Relaxed crystal structures

EuMo6S8 (R-3), relaxed in PBE:
{"group": "R-3", "cell": {"a": 9.21, "c": 11.53}, "sites": [["Eu", "3a", 0, 0, 0], ["Mo", "18f", 0.0163, 0.1754, 0.4024], ["S", "6c", 0, 0, 0.2431], ["S", "18f", 0.0055, 0.3771, 0.2499]]}

Ba6EuS7 (R-3), relaxed in PBE:
{"group": "R-3", "cell": {"a": 11.884, "c": 11.008}, "sites": [["Eu", "3a", 0, 0, 0], ["Ba", "18f", 0.4274, 0.1416, 0.0009], ["S", "3b", 0, 0, 0.5], ["S", "18f", 0.7712, 0.8175, 0.1605]]}

EuAl2Te4 (I422), relaxed in PBE:
{"group": "I422", "cell": {"a": 8.292, "c": 6.736}, "sites": [["Eu", "2a", 0, 0, 0], ["Al", "4c", 0, 0.5, 0], ["Te", "8j", 0.1749, 0.6749, 0.25]]}

Rb8EuTe5 (I-4), relaxed in PBE:
{"group": "I-4", "cell": {"a": 13.244, "c": 8.496}, "sites": [["Eu", "2a", 0, 0, 0], ["Te", "2c", 0, 0.5, 0.25], ["Te", "8g", 0.1892, 0.0953, 0.2034], ["Rb", "8g", 0.3152, 0.8941, 0.0146], ["Rb", "8g", 0.2721, 0.9082, 0.5114]]}

Na4EuSi2Te6 (C2), relaxed in PBE:
{"group": "C2", "cell": {"a": 7.707, "b": 13.348, "c": 8.524, "beta": 107.53}, "sites": [["Eu", "2a", 0, 0.3333, 0], ["Na", "2a", 0, 0.6678, 0], ["Na", "2b", 0, 0.5007, 0.5], ["Na", "2b", 0, 0.1644, 0.5], ["Na", "2b", 0, 0.8368, 0.5], ["Si", "4c", 0.0478, 0.0007, 0.1457], ["Te", "4c", 0.7654, -0.0005, 0.2397], ["Te", "4c", 0.2351, 0.1578, 0.2443], ["Te", "4c", 0.2388, 0.8447, 0.2431]]}

Cs4EuSi2Te6 (P-31m), relaxed in PBE:
{"group": "P-31m", "cell": {"a": 8.773, "c": 9.01}, "sites": [["Eu", "1b", 0, 0, 0.5], ["Si", "2e", 0, 0, 0.1344], ["Te", "6k", 0.2696, 0, 0.2406], ["Cs", "2c", "1/3", "2/3", 0], ["Cs", "2d", "1/3", "2/3", 0.5]]}

Rb4EuSi2Te6 (C2), relaxed in PBE:
{"group": "C2", "cell": {"a": 8.206, "b": 14.16, "c": 9.503, "beta": 107.12}, "sites": [["Eu", "2a", 0, 0.3333, 0], ["Rb", "2a", 0, 0.6644, 0], ["Rb", "2b", 0, 0.5109, 0.5], ["Rb", "2b", 0, 0.167, 0.5], ["Rb", "2b", 0, 0.8159, 0.5], ["Si", "4c", 0.0445, 0.9971, 0.1316], ["Te", "4c", 0.7804, 0.9802, 0.2196], ["Te", "4c", 0.195, 0.155, 0.2133], ["Te", "4c", 0.2487, 0.8586, 0.219]]}

Rb4EuSi2Se6 (C2), relaxed in PBE:
{"group": "C2", "cell": {"a": 7.641, "b": 13.172, "c": 9, "beta": 106.76}, "sites": [["Eu", "2a", 0, 0.3333, 0], ["Rb", "2a", 0, 0.6646, 0], ["Rb", "2b", 0, 0.5106, 0.5], ["Rb", "2b", 0, 0.1715, 0.5], ["Rb", "2b", 0, 0.8156, 0.5], ["Si", "4c", 0.0462, 0.9974, 0.1374], ["Se", "4c", 0.7878, 0.9807, 0.2212], ["Se", "4c", 0.192, 0.1519, 0.2146], ["Se", "4c", 0.2453, 0.8621, 0.22]]}

Rb6Pb2EuTe6 (R-3), relaxed in PBE:
{"group": "R-3", "cell": {"a": 10.436, "c": 23.841}, "sites": [["Eu", "3a", 0, 0, 0], ["Pb", "6c", 0, 0, 0.1498], ["Te", "18f", 0.7437, -0.0066, 0.0857], ["Rb", "18f", 0.3939, 0.0059, 0.087]]}

Cs4EuSi2Se6 (C2), relaxed in PBE:
{"group": "C2", "cell": {"a": 7.811, "b": 13.458, "c": 9.386, "beta": 106.45}, "sites": [["Eu", "2a", 0, 0.3333, 0], ["Cs", "2a", 0, 0.6648, 0], ["Cs", "2b", 0, 0.5153, 0.5], ["Cs", "2b", 0, 0.1739, 0.5], ["Cs", "2b", 0, 0.8135, 0.5], ["Si", "4c", 0.045, 0.9976, 0.1319], ["Se", "4c", 0.7932, 0.9751, 0.2136], ["Se", "4c", 0.1767, 0.1515, 0.2046], ["Se", "4c", 0.2487, 0.8691, 0.2122]]}
